Relaxed point defects in CsAuSnS3 (P4/mcc)

Each is one defect in a periodic cell, named by the atoms that it adds and removes. Nearby atoms may have rearranged, and its site needn't be the most stable one. Unless it was free, the lattice is the bulk crystal's, which may come from another functional.

Au in place of one Sn atom (Au17Cs16S48Sn15, charge -3), relaxed in r2SCAN+rVV10:
96
Lattice="8.6436 8.6436 0 -8.6436 8.6436 0 0 0 18.9299" pbc="T T T"
S -1.259 11.671 0
S 1.26 14.253 -0.001
Cs -0.023 0.357 0.788
Cs 0.012 8.284 0.817
Sn 4.314 8.637 1.627
Sn -4.325 8.645 1.692
Sn 0.002 12.961 1.67
Cs -4.138 4.334 1.878
Cs 4.143 4.309 1.874
Au -0.002 4.312 2.307
S 1.528 2.599 3.031
S -5.787 7.217 2.954
S 2.877 7.256 2.96
S 5.758 10.021 2.952
S -2.859 10.066 2.959
S 1.454 11.543 2.955
S -1.452 14.379 2.954
S -1.52 6.025 3.051
Cs 0.013 0.018 4.686
Au -4.28 7.123 4.727
Au 4.373 7.135 4.725
Cs -0.017 8.612 4.707
Au 4.266 10.141 4.723
Au -4.369 10.162 4.728
Au -1.519 12.897 4.735
Au 1.523 13.031 4.731
Au 1.572 4.135 4.774
Au -1.569 4.482 4.785
S -1.405 2.842 6.483
S 1.409 5.771 6.48
S -2.823 7.255 6.544
S 5.849 7.257 6.518
S -5.831 10.028 6.541
S 2.797 10.021 6.523
S -1.364 11.448 6.545
S 1.375 14.487 6.536
Cs -4.303 4.33 7.486
Cs -4.335 12.948 7.49
Sn 0 4.311 7.734
Sn 4.327 8.641 7.747
Sn -4.329 8.64 7.791
Sn 0.005 12.971 7.787
Cs 0.004 0.026 8.673
Cs -0.004 8.618 8.729
S 3.155 7.276 9.426
S 5.5 10.008 9.425
S 1.338 3.133 9.464
S -1.343 5.494 9.454
S -5.517 7.288 9.502
S -3.141 9.999 9.496
S 1.35 11.788 9.472
S -1.34 14.157 9.471
Sn 4.327 8.643 11.123
Sn -0.005 4.317 11.172
Sn -4.328 8.645 11.184
Sn 0.004 12.973 11.18
Cs -4.318 4.325 11.406
Cs 4.318 4.321 11.411
S 5.9 7.282 12.293
S 2.751 10.005 12.288
S -1.422 2.854 12.422
S 1.411 5.795 12.406
S -2.812 7.25 12.395
S -5.829 10.045 12.407
S -1.381 11.456 12.399
S 1.389 14.48 12.41
Au 4.441 7.133 14.092
Au 4.2 10.151 14.095
Au -1.5 4.332 14.23
Au 1.492 4.326 14.221
Au -4.286 7.112 14.182
Au -4.348 10.176 14.188
Au -1.529 12.918 14.194
Au 1.533 13.01 14.198
Cs -0.012 0.055 14.292
Cs 0.012 8.593 14.286
S 2.938 7.193 15.847
S -5.784 7.226 15.947
S 5.694 10.08 15.858
S 1.319 2.85 15.998
S -1.325 5.81 16.005
S -2.85 10.054 15.952
S 1.439 11.528 15.974
S -1.437 14.394 15.974
Cs -4.239 4.335 17.031
Cs 4.241 4.302 17.022
Sn -4.319 8.641 17.216
Sn 4.312 8.636 17.174
Sn 0.001 12.96 17.246
Sn 0.003 4.331 17.49
S 1.538 5.502 18.846
S -1.526 3.159 18.853
S -3.146 7.312 18.915
S 5.562 7.347 18.876
S 3.069 9.931 18.877
S -5.504 9.97 18.908

Au in place of one Sn atom (Au17Cs16S48Sn15, charge -1), loosely relaxed in r2SCAN+rVV10:
96
Lattice="8.6436 8.6436 0 -8.6436 8.6436 0 0 0 18.9299" pbc="T T T"
Cs -0.006 8.707 1.046
Cs -0.002 17.221 1.034
Au -0.005 4.319 1.436
Sn -4.327 8.644 1.644
Sn 0.002 12.962 1.645
Sn 4.319 8.641 1.656
Cs 3.98 4.263 2.05
Cs -3.984 4.382 2.054
S 0.875 2.696 2.947
S -5.807 7.234 2.902
S 2.78 7.316 2.913
S 5.861 9.967 2.908
S -2.849 10.054 2.905
S 1.483 11.538 2.888
S -1.483 14.384 2.886
S -0.881 5.939 2.953
Au 1.438 4.103 4.673
Au -1.437 4.531 4.679
Au -4.351 7.122 4.7
Au 4.247 7.125 4.7
Au -4.306 10.161 4.703
Au 4.397 10.158 4.696
Au -1.532 12.936 4.69
Au 1.536 12.987 4.692
Cs 0.055 8.618 5.029
Cs 8.587 8.659 5.021
S -1.553 2.964 6.414
S 1.564 5.672 6.405
S -2.877 7.214 6.482
S 5.741 7.175 6.471
S -5.775 10.065 6.489
S 2.903 10.111 6.468
S -1.404 11.488 6.493
S 1.409 14.436 6.494
Sn 0.007 4.32 7.623
Cs -4.351 4.355 7.622
Cs -4.285 12.925 7.619
Sn -4.323 8.639 7.744
Sn 4.321 8.643 7.716
Sn 0.001 12.963 7.74
S 1.329 3.096 9.326
S -1.317 5.552 9.321
S -5.517 7.299 9.439
S 3.105 7.32 9.401
S -3.125 9.978 9.438
S 5.535 9.969 9.401
S 1.341 11.77 9.435
S -1.341 14.155 9.432
Cs -8.626 8.627 10.323
Cs -0.018 8.66 10.335
Sn 0.003 4.324 10.988
Sn -4.322 8.641 11.124
Sn 4.321 8.644 11.089
Sn -0.001 12.964 11.123
Cs -4.313 4.319 11.447
Cs 4.314 4.324 11.447
S -1.306 2.702 12.174
S 1.311 5.943 12.181
S 5.859 7.295 12.343
S 2.787 9.994 12.347
S -2.79 7.283 12.365
S -5.853 10.001 12.363
S -1.355 11.428 12.371
S 1.353 14.504 12.367
Au -1.559 4.13 13.967
Au 1.56 4.512 13.973
Au 4.409 7.126 14.146
Au -4.246 7.119 14.167
Au -4.398 10.164 14.166
Au 4.237 10.157 14.151
Au -1.523 12.884 14.168
Au 1.527 13.049 14.163
Cs 0.015 0.04 14.502
Cs -0.013 8.604 14.508
S 1.572 3.014 15.715
S -1.575 5.627 15.709
S -5.727 7.164 15.947
S 2.921 7.185 15.918
S -2.918 10.117 15.947
S 5.724 10.09 15.924
S 1.476 11.558 15.932
S -1.467 14.372 15.938
Sn -0.003 4.321 16.993
Cs -4.284 4.292 17.212
Cs 4.289 4.345 17.208
Sn -4.324 8.642 17.207
Sn 4.319 8.638 17.21
Sn 0.005 12.964 17.201
S -0.925 2.847 18.659
S 0.912 5.796 18.661
S 5.517 7.302 18.898
S -3.067 7.355 18.894
S -5.583 9.932 18.889
S 3.118 9.975 18.896
S -1.311 11.741 18.882
S 1.319 14.185 18.886

Au in place of one Sn atom (Au17Cs16S48Sn15, charge -2, atomic moments summing to 0.7 μB), relaxed in r2SCAN+rVV10:
96
Lattice="8.6436 8.6436 0 -8.6436 8.6436 0 0 0 18.9299" pbc="T T T"
S 5.49 7.131 0.019
S -3.195 7.201 0.053
S 1.199 14.278 0.076
Cs -0.261 0.521 0.242
S -1.306 3.732 0.166
Cs -0.109 8.396 0.891
Sn 4.198 8.479 1.616
Sn -4.41 8.57 1.701
Sn -0.109 12.937 1.677
Cs 4.081 4.249 1.814
Cs 4.267 12.9 1.864
Au -0.259 4.159 2.327
S 5.672 9.936 2.832
S 1.404 2.543 2.86
S -2.943 10.021 2.94
S 1.302 11.433 2.917
S -5.84 7.172 3.023
S 2.791 7.152 3.035
S -1.583 14.29 3
S -1.725 5.892 3.136
Au 1.413 4.08 4.611
Cs 8.565 8.589 4.588
Au 4.237 10.134 4.649
Cs -0.064 8.54 4.744
Au -4.434 10.169 4.72
Au 1.445 12.918 4.695
Au -4.321 7.142 4.785
Au 4.316 7.138 4.777
Au -1.587 12.8 4.772
Au -1.69 4.353 4.868
S 1.37 5.619 6.399
S 5.818 7.317 6.543
S -5.884 10.071 6.54
S 2.8 10.077 6.479
S 1.342 14.405 6.481
S -1.43 2.743 6.557
S -2.86 7.335 6.593
S -1.383 11.353 6.578
Cs -4.331 4.386 7.502
Cs 4.324 4.352 7.504
Sn 0.005 4.216 7.779
Sn -4.361 8.733 7.818
Sn 4.332 8.749 7.761
Sn 0.01 12.894 7.778
Cs 8.605 8.622 8.693
Cs -0.024 8.628 8.791
S 5.522 10.153 9.39
S -1.326 14.115 9.432
S 1.355 3.087 9.516
S -1.292 5.476 9.456
S -5.523 7.389 9.528
S 3.185 7.421 9.49
S -3.147 10.09 9.484
S 1.381 11.775 9.497
Sn 4.453 8.778 11.14
Sn 0.016 4.306 11.208
Sn -4.294 8.739 11.202
Sn 0.018 12.988 11.176
Cs -4.288 4.431 11.39
Cs 4.372 4.424 11.403
S 6.148 7.414 12.121
S 1.442 5.772 12.436
S -2.736 7.343 12.354
S -1.372 11.503 12.432
S 1.393 14.521 12.381
S -1.435 2.91 12.494
S 3.006 10.132 12.473
S -5.733 10.152 12.482
Au 4.702 7.116 13.914
Au -4.204 7.101 14.14
Au -1.509 12.996 14.205
Au 1.544 13.071 14.186
Cs 0.1 0.106 14.278
Au 1.492 4.343 14.284
Au -1.487 4.432 14.261
Cs 0.146 8.661 14.267
Au 4.455 10.113 14.286
Au -4.239 10.156 14.254
S 3.117 6.972 15.579
S -5.701 7.111 15.912
S -1.337 5.948 16.008
S -2.752 9.92 16.016
S 1.472 11.608 15.979
S -1.408 14.472 15.989
S 1.257 2.947 16.129
S 5.848 9.828 16.121
Cs -4.137 4.211 17.001
Cs -4.298 12.809 16.973
Sn 4.268 8.343 17.172
Sn -4.278 8.526 17.226
Sn 0.01 13.013 17.251
Sn 0.204 4.711 17.47
S 1.816 5.956 18.618
S 3.017 9.74 18.797
S -5.544 9.861 18.869
S -1.305 11.686 18.87

Sn in place of one S atom (Au16Cs16S47Sn17, charge -2), relaxed in r2SCAN+rVV10:
96
Lattice="8.6436 8.6436 0 -8.6436 8.6436 0 0 0 18.9299" pbc="T T T"
Cs -0.336 8.504 0.349
Cs 8.54 8.641 0.836
S -5.944 10.608 1.069
Sn 4.142 8.778 1.573
Sn 0.185 12.958 1.612
Sn 0.152 4.299 1.707
Sn -4.519 8.789 1.79
Cs -4.194 4.473 1.906
Cs -4.046 13.219 1.949
S 2.616 7.336 2.711
S -1.29 5.97 2.792
S 1.548 11.393 2.806
S -2.839 10.038 3.032
S 5.639 10.04 2.962
S -1.114 14.433 2.989
S -5.87 7.237 3.111
Sn 1.563 2.451 3.407
Au -1.255 4.522 4.606
Au 3.979 7.067 4.572
Au 2.075 4.663 4.69
Cs -0.029 8.662 4.659
Au 4.16 10.111 4.748
Au 1.717 12.76 4.669
Au -1.322 12.919 4.73
Au -4.307 7.098 4.807
Au -4.358 10.176 4.787
Cs -0.114 16.962 5.265
S -1.116 2.961 6.314
S 5.496 7.067 6.334
S -1.316 11.434 6.511
S 1.665 14.205 6.48
S -2.785 7.223 6.556
S -5.823 9.954 6.597
S 2.73 9.985 6.578
S 1.464 6.081 6.668
Cs -4.096 4.157 7.491
Cs -4.293 12.838 7.592
Sn 0.138 4.421 7.719
Sn 4.187 8.478 7.742
Sn -4.319 8.566 7.814
Sn 0.146 12.873 7.754
Cs -0.052 8.626 8.843
S 5.538 9.823 9.31
S -1.252 14.156 9.321
S 1.389 3.154 9.43
S -1.344 5.459 9.408
S -5.492 7.195 9.469
S 3.094 7.215 9.534
S -3.166 9.971 9.477
S 1.39 11.713 9.521
Cs -8.596 8.664 10.312
Sn 0.028 4.35 11.114
Sn 4.346 8.611 11.12
Sn -0.007 12.971 11.123
Sn -4.305 8.574 11.174
Cs -4.294 4.322 11.37
Cs 4.296 4.3 11.454
S -1.348 2.807 12.335
S 1.364 5.9 12.346
S -2.664 7.257 12.273
S 5.91 7.263 12.335
S -5.865 9.969 12.326
S 2.857 10.027 12.332
S 1.363 14.497 12.328
S -1.421 11.513 12.371
Au -4.193 6.964 14.005
Au -1.515 4.276 14.133
Au 1.517 4.423 14.127
Au 4.428 7.106 14.113
Au 4.3 10.184 14.13
Au 1.536 13.027 14.12
Au -4.418 10.079 14.153
Au -1.535 12.96 14.182
Cs -0.075 8.717 14.277
Cs -8.642 8.641 14.422
S -5.813 6.893 15.623
S 2.893 7.168 15.841
S 1.423 2.915 15.873
S -1.396 5.784 15.893
S 5.741 10.094 15.933
S 1.466 11.532 15.894
S -3.076 9.868 16.003
S -1.454 14.414 15.985
Cs -4.254 4.384 17.081
Sn 4.231 8.68 17.123
Sn -5.145 8.851 17.118
Cs -4.324 12.854 17.109
Sn 0.01 4.338 17.201
Sn 0.082 13.01 17.161
S 1.379 5.556 18.804
S 2.966 10.037 18.756
S 1.421 14.228 18.847
S -1.344 3.191 18.864
S 5.43 7.435 18.877
S -3.621 7.554 18.886
S -1.229 11.821 18.895

Sn in place of one S atom (Au16Cs16S47Sn17, charge -1, atomic moments summing to 0.7 μB), relaxed in r2SCAN+rVV10:
96
Lattice="8.6436 8.6436 0 -8.6436 8.6436 0 0 0 18.9299" pbc="T T T"
Cs -0.228 8.568 0.501
S -5.916 10.428 0.8
Cs 8.446 8.634 0.895
Sn 0.145 4.301 1.638
Sn 4.124 8.763 1.562
Sn 0.137 12.949 1.635
Sn -4.496 8.753 1.818
Cs -4.205 4.414 1.895
Cs -4.121 13.164 1.877
S 2.6 7.305 2.69
S -1.294 5.948 2.759
S 1.502 11.369 2.807
S 5.626 10.004 2.964
S -2.877 10.06 3.042
S -1.197 14.394 3.011
S -5.834 7.193 3.098
Sn 1.581 2.459 3.318
Au -1.194 4.495 4.566
Au 3.967 7.038 4.55
Au 2.086 4.636 4.653
Cs -0.042 8.629 4.662
Au 4.136 10.075 4.74
Au 1.699 12.741 4.664
Au -4.288 7.089 4.816
Au -4.418 10.173 4.783
Au -1.347 12.884 4.761
Cs -0.092 16.924 5.245
S -1.038 2.952 6.284
S 5.483 7.051 6.314
S -1.288 11.401 6.542
S 1.688 14.186 6.476
S 1.506 6.052 6.628
S -2.778 7.223 6.571
S -5.835 9.934 6.624
S 2.707 9.96 6.57
Cs -4.053 4.12 7.456
Cs -4.267 12.812 7.58
Sn 0.194 4.409 7.718
Sn 4.164 8.448 7.73
Sn -4.323 8.544 7.834
Sn 0.178 12.857 7.764
Cs -0.02 8.626 8.781
S 5.524 9.795 9.291
S -1.217 14.146 9.338
S 1.447 3.128 9.411
S -1.275 5.453 9.426
S -5.507 7.17 9.48
S 3.082 7.184 9.533
S -3.149 9.897 9.533
S 1.425 11.709 9.538
Cs -8.603 8.66 10.287
Sn 0.097 4.301 11.111
Sn 4.332 8.599 11.104
Sn 0.048 12.99 11.133
Sn -4.372 8.551 11.2
Cs -4.269 4.301 11.358
Cs -4.287 12.926 11.413
S -1.319 2.759 12.285
S 5.899 7.259 12.326
S -5.908 9.997 12.334
S 2.85 10.028 12.314
S 1.41 14.542 12.343
S 1.443 5.781 12.418
S -1.36 11.546 12.407
S -2.892 7.215 12.501
Au -1.478 4.228 14.078
Au 4.41 7.141 14.1
Au -4.458 10.181 14.145
Au 4.291 10.212 14.111
Au 1.561 13.096 14.148
Au 1.574 4.266 14.169
Au -4.441 7.123 14.233
Cs -0.06 8.709 14.22
Au -1.506 13.021 14.188
Cs 8.565 8.678 14.357
S -1.377 5.75 15.819
S 2.858 7.245 15.813
S -5.997 7.182 15.93
S 5.723 10.15 15.922
S 1.462 11.602 15.912
S 1.426 2.797 15.956
S -3.031 10.066 15.954
S -1.438 14.483 15.984
Cs 4.282 4.363 17.03
Cs -4.283 4.466 17.026
Sn 4.215 8.729 17.108
Sn -0.005 4.309 17.164
Sn -4.838 8.956 17.221
Sn 0.062 13.066 17.188
S 1.348 5.574 18.746
S -1.379 3.2 18.835
S 5.393 7.433 18.844
S 2.976 10.077 18.764
S -3.507 7.571 18.883
S -1.261 11.836 18.877
S 1.389 14.251 18.905

Sn in place of one Cs atom (Au16Cs15S48Sn17, charge +3), relaxed in r2SCAN+rVV10:
96
Lattice="8.6436 8.6436 0 -8.6436 8.6436 0 0 0 18.9299" pbc="T T T"
S -1.095 3.124 0.067
S -3.148 7.544 0.104
S 3.145 9.744 0.106
S 1.093 14.163 0.07
Sn 0.277 4.472 1.555
Sn 4.52 8.359 1.556
Sn -4.527 8.926 1.554
Sn -0.278 12.809 1.555
Cs -4.32 4.319 2.145
S 1.962 3.134 2.788
S 3.201 6.667 2.823
S -3.207 10.617 2.824
S -1.966 14.141 2.791
S -5.796 7.455 2.932
S 5.792 9.826 2.937
S -1.147 5.754 2.976
S 1.149 11.529 2.974
Sn -4.324 12.961 3.64
Cs -0.003 17.281 4.513
Au -1.143 4.228 4.704
Au -4.293 7.428 4.679
Au 4.289 9.848 4.684
Au 1.151 13.058 4.699
Au 1.722 4.36 4.768
Au 4.431 6.955 4.792
Cs 0.002 8.64 4.762
Au -4.431 10.322 4.794
Au -1.721 12.915 4.771
S -1.184 2.776 6.495
S -2.836 7.389 6.463
S 2.835 9.886 6.47
S 1.198 14.507 6.491
S 1.507 5.754 6.615
S 5.819 7.188 6.641
S -5.818 10.086 6.644
S -1.494 11.522 6.617
Cs -4.317 4.315 7.345
Sn 0.101 4.266 7.884
Sn 4.284 8.59 7.87
Sn -4.282 8.68 7.869
Sn -0.086 13.016 7.878
Cs -4.316 12.957 7.957
Cs -8.641 8.642 8.687
S -1.343 5.484 9.416
S 1.356 11.797 9.413
S -5.497 7.287 9.467
S 5.499 9.983 9.467
S 1.338 3.088 9.628
S 3.119 7.281 9.556
S -3.114 9.989 9.555
S -1.325 14.193 9.623
Cs 0.004 8.642 10.216
Sn -0.079 4.336 11.224
Sn -4.33 8.604 11.21
Sn 4.332 8.668 11.211
Sn 0.091 12.946 11.219
Cs -4.317 4.316 11.264
Cs -4.316 12.96 11.67
S 1.318 5.892 12.385
S -2.816 7.196 12.414
S 5.816 7.274 12.444
S -5.815 10.003 12.436
S 2.816 10.08 12.408
S -1.306 11.392 12.381
S -1.501 2.902 12.495
S 1.512 14.377 12.493
Cs -8.641 8.641 13.908
Au 1.47 4.404 14.154
Au -4.281 7.072 14.207
Au 4.307 7.148 14.194
Cs -0.001 8.642 14.167
Au -4.31 10.136 14.19
Au 4.275 10.21 14.205
Au -1.46 12.881 14.15
Au -1.601 4.393 14.262
Au 1.607 12.888 14.262
S 1.427 2.863 15.879
S 2.802 7.21 15.95
S -2.806 10.076 15.946
S -1.423 14.42 15.877
S -5.766 7.208 15.983
S 5.759 10.081 15.983
S -1.434 5.839 16.066
S 1.437 11.446 16.069
Cs -4.321 4.325 17.195
Sn 0.077 4.35 17.171
Cs 4.323 4.322 17.152
Sn 4.323 8.585 17.174
Sn -4.327 8.703 17.172
Sn -0.075 12.934 17.173
Cs 8.641 8.643 17.749
Cs -0.001 8.641 17.994
S 5.679 7.192 18.732
S -5.683 10.096 18.73
S 1.477 5.651 18.768
S -1.477 11.631 18.766

Sn in place of one Cs atom (Au16Cs15S48Sn17, charge +1), relaxed in r2SCAN+rVV10:
96
Lattice="8.6436 8.6436 0 -8.6436 8.6436 0 0 0 18.9299" pbc="T T T"
S -1.115 3.123 0.164
S -3.142 7.53 0.162
S 3.117 9.745 0.164
S 1.094 14.148 0.166
Sn 0.273 4.442 1.697
Sn 4.439 8.36 1.694
Sn -4.468 8.913 1.694
Sn -0.285 12.821 1.697
Sn -4.322 12.957 1.758
Cs 4.318 12.956 2.187
S 1.972 3.211 2.957
S -1.244 5.778 2.963
S 3.211 6.657 2.951
S -5.801 7.393 2.957
S 5.775 9.87 2.965
S -3.238 10.608 2.961
S 1.234 11.482 2.956
S -1.984 14.046 2.965
Cs -0.006 8.63 4.529
Cs -0.014 17.267 4.518
Au -1.262 4.267 4.71
Au -4.291 7.362 4.705
Au 4.264 9.896 4.713
Au 1.27 12.993 4.703
Au 4.533 6.841 4.85
Au 1.794 4.54 4.852
Au -4.571 10.415 4.853
Au -1.784 12.716 4.856
S -1.233 2.801 6.498
S -2.829 7.384 6.496
S 2.806 9.872 6.506
S 1.255 14.454 6.495
S 1.423 5.885 6.696
S 5.886 7.208 6.689
S -5.916 10.037 6.695
S -1.404 11.369 6.697
Cs 4.332 12.943 7.307
Cs -4.316 12.939 7.77
Sn 0.057 4.295 7.864
Sn 4.299 8.573 7.864
Sn -4.328 8.665 7.862
Sn -0.033 12.959 7.861
Cs -0.008 8.63 8.684
Cs -0.009 17.274 8.668
S -1.359 5.486 9.479
S -5.52 7.251 9.478
S 5.498 9.978 9.482
S 1.375 11.764 9.479
S 1.316 3.091 9.593
S 3.101 7.307 9.591
S -3.123 9.926 9.59
S -1.298 14.161 9.588
Sn -0.059 4.319 11.233
Sn -4.355 8.553 11.231
Sn 4.322 8.684 11.234
Sn 0.076 12.934 11.231
Cs 4.326 12.94 11.226
Cs -4.318 12.94 11.525
S -1.499 2.899 12.509
S 1.384 5.78 12.455
S -2.932 7.118 12.51
S 5.78 7.245 12.464
S -5.812 10.002 12.451
S 2.894 10.126 12.5
S -1.371 11.476 12.452
S 1.513 14.356 12.511
Cs -0.016 8.623 13.96
Cs -0.011 17.267 13.96
Au 1.468 4.271 14.209
Au 4.267 7.158 14.214
Au -4.301 10.096 14.204
Au -1.472 12.987 14.204
Au -1.579 4.374 14.295
Au -4.404 7.049 14.299
Au 4.36 10.208 14.292
Au 1.577 12.887 14.303
S 1.358 2.771 15.971
S 2.766 7.266 15.975
S -2.8 9.999 15.965
S -1.378 14.486 15.967
S -1.401 5.804 16.112
S -5.831 7.242 16.118
S 5.795 10.029 16.106
S 1.383 11.458 16.119
Cs 4.313 4.311 16.825
Cs 4.313 12.959 17.226
Sn 0.068 4.309 17.274
Sn 4.301 8.563 17.272
Sn -4.332 8.711 17.274
Sn -0.086 12.957 17.276
Cs -0.014 8.632 17.962
Cs 8.627 8.635 17.954
S 5.591 7.135 18.85
S 1.494 5.597 18.852
S -5.62 10.138 18.852
S -1.515 11.67 18.855

Sn in place of one Cs atom (Au16Cs15S48Sn17, charge +2, atomic moments summing to 0.8 μB), relaxed in r2SCAN+rVV10:
96
Lattice="8.6436 8.6436 0 -8.6436 8.6436 0 0 0 18.9299" pbc="T T T"
S -1.157 3.114 0.043
S 1.154 14.17 0.045
S -3.149 7.474 0.087
S 3.145 9.813 0.089
Sn 0.206 4.419 1.594
Sn 4.484 8.429 1.589
Sn -4.489 8.856 1.589
Sn -0.206 12.862 1.595
Cs -4.321 4.32 2.094
S 1.823 3.06 2.832
S -1.824 14.218 2.835
S 3.144 6.81 2.862
S -5.809 7.385 2.926
S 5.805 9.898 2.928
S -3.147 10.473 2.863
S -1.22 5.75 2.971
S 1.222 11.53 2.969
Sn -4.321 12.962 3.592
Cs 8.642 8.641 4.486
Au -1.245 4.234 4.711
Au -4.314 7.344 4.684
Cs 0.002 8.639 4.721
Au 4.311 9.934 4.687
Au 1.251 13.047 4.707
Au 1.671 4.364 4.768
Au 4.445 7.004 4.793
Au -4.444 10.274 4.795
Au -1.667 12.913 4.771
S -1.226 2.776 6.502
S -2.844 7.356 6.462
S 2.844 9.919 6.468
S 1.235 14.505 6.498
S 1.48 5.776 6.6
S 5.844 7.212 6.632
S -5.84 10.064 6.636
S -1.47 11.502 6.602
Cs 4.325 12.96 7.35
Sn 4.301 8.612 7.846
Sn -4.297 8.66 7.845
Sn 0.075 4.281 7.854
Cs -4.317 12.96 7.882
Sn -0.066 13 7.852
Cs -8.641 8.641 8.653
S -1.356 5.493 9.413
S 1.368 11.788 9.411
S -5.501 7.284 9.474
S 3.125 7.29 9.526
S -3.12 9.982 9.525
S 5.505 9.989 9.474
S 1.323 3.099 9.599
S -1.313 14.182 9.598
Cs 0.004 8.641 10.198
Sn -0.08 4.343 11.206
Sn -4.321 8.609 11.198
Sn 4.324 8.666 11.199
Sn 0.091 12.938 11.204
Cs -4.317 4.317 11.259
Cs -4.316 12.961 11.625
S 1.323 5.888 12.376
S -2.803 7.201 12.4
S 5.794 7.268 12.447
S -5.792 10.011 12.44
S 2.805 10.078 12.396
S -1.312 11.392 12.373
S -1.495 2.912 12.488
S 1.505 14.368 12.489
Cs 0.002 17.284 13.905
Au 1.474 4.41 14.157
Au -4.271 7.074 14.193
Au 4.292 7.143 14.204
Cs 0.001 8.642 14.181
Au -4.295 10.141 14.201
Au 4.268 10.209 14.192
Au -1.465 12.87 14.154
Au -1.595 4.403 14.257
Au 1.6 12.878 14.259
S 1.424 2.882 15.895
S -1.422 14.398 15.892
S -5.764 7.21 15.962
S 2.807 7.216 15.978
S -2.811 10.07 15.976
S 5.76 10.078 15.962
S -1.429 5.847 16.063
S 1.432 11.435 16.066
Cs -4.322 4.323 17.17
Cs 4.322 4.322 17.225
Sn 0.06 4.353 17.197
Sn 4.323 8.61 17.192
Sn -4.327 8.678 17.192
Sn -0.058 12.929 17.197
Cs 8.641 8.642 17.769
Cs -0.002 8.641 18.049
S 1.436 5.621 18.826
S 5.656 7.237 18.774
S -5.66 10.051 18.774
S -1.437 11.662 18.825

Sn in place of one Au atom (Au15Cs16S48Sn17, charge +3), loosely relaxed in r2SCAN+rVV10:
96
Lattice="8.6436 8.6436 0 -8.6436 8.6436 0 0 0 18.9299" pbc="T T T"
S 1.591 14.138 0.003
S -3.127 7.448 0.128
S -1.07 11.727 0.064
S -1.088 3.133 0.171
Sn 0.508 4.265 1.546
Sn 4.275 8.829 1.505
Cs -3.952 13.151 1.546
Sn -4.418 8.799 1.739
Sn 0.263 12.995 1.719
Cs -4.026 4.527 2.128
S 2.477 7.508 2.53
S -1.191 14.545 2.824
S -5.925 7.35 2.896
S -3.052 10.257 3.046
S 5.69 9.937 3.062
S 1.682 11.598 3.051
S -0.492 5.847 3.218
S 1.968 3.236 3.256
Sn 1.697 5.342 4.472
Au 3.668 7.163 4.509
Au -1.471 13.135 4.637
Au -1.227 4.218 4.696
Au -4.468 7.195 4.694
Cs -0.281 9.054 4.738
Au 4.119 9.957 4.758
Au -4.532 10.257 4.837
Au 1.6 13.076 4.833
Cs -0.068 17.159 4.821
S 5.205 6.958 6.25
S -1.491 2.708 6.394
S -1.559 11.698 6.449
S -2.975 7.217 6.46
S 2.622 9.915 6.524
S -5.975 10.019 6.628
S 1.361 14.522 6.627
S 1.285 5.748 6.791
Cs 4.223 12.88 7.509
Sn 4.065 8.464 7.769
Sn -4.45 8.564 7.791
Sn -0.067 12.997 7.788
Sn -0.158 4.048 7.858
Cs -4.383 12.793 7.892
S 5.448 9.779 9.303
S -1.423 5.377 9.444
S 1.268 11.706 9.412
S 1.243 2.974 9.513
S -5.597 7.186 9.472
S 3.006 7.161 9.538
S -3.214 9.864 9.486
S -1.409 14.101 9.535
Cs -0.11 8.582 10.198
Cs -0.063 17.163 10.31
Sn 4.274 8.569 11.128
Sn -0.076 4.233 11.201
Sn -4.397 8.504 11.167
Sn 0.016 12.908 11.161
Cs 4.283 12.886 11.303
Cs -4.295 12.861 11.628
S 2.8 10.001 12.349
S 1.342 5.727 12.408
S -2.886 7.131 12.432
S 5.775 7.229 12.419
S -5.856 9.915 12.448
S 1.431 14.404 12.395
S -1.484 2.772 12.464
S -1.334 11.433 12.476
Au 4.298 10.22 14.112
Au 1.482 4.215 14.164
Au -1.543 4.274 14.236
Au -4.337 7.045 14.245
Au 4.271 7.186 14.178
Cs -0.031 8.613 14.156
Au -4.335 10.042 14.203
Au 1.653 12.923 14.169
Cs -0.017 17.175 14.22
Au -1.349 12.915 14.262
S 1.454 2.7 15.926
S 2.773 7.32 15.943
S 5.803 10.139 15.889
S 1.586 11.427 15.942
S -1.319 5.749 16.022
S -5.789 7.232 16.049
S -2.821 9.984 15.971
S -1.188 14.385 16.054
Cs -4.216 12.996 16.69
Cs -4.218 4.398 17.104
Sn 4.246 8.804 17.105
Sn 0.127 4.24 17.154
Sn -4.335 8.683 17.284
Sn 0.247 12.904 17.278
Cs 0.02 8.594 18.115
Cs 0.054 17.155 18.225
S 1.61 5.487 18.733
S 5.462 7.477 18.811
S 3.101 10.196 18.823
S -5.536 10.121 18.913
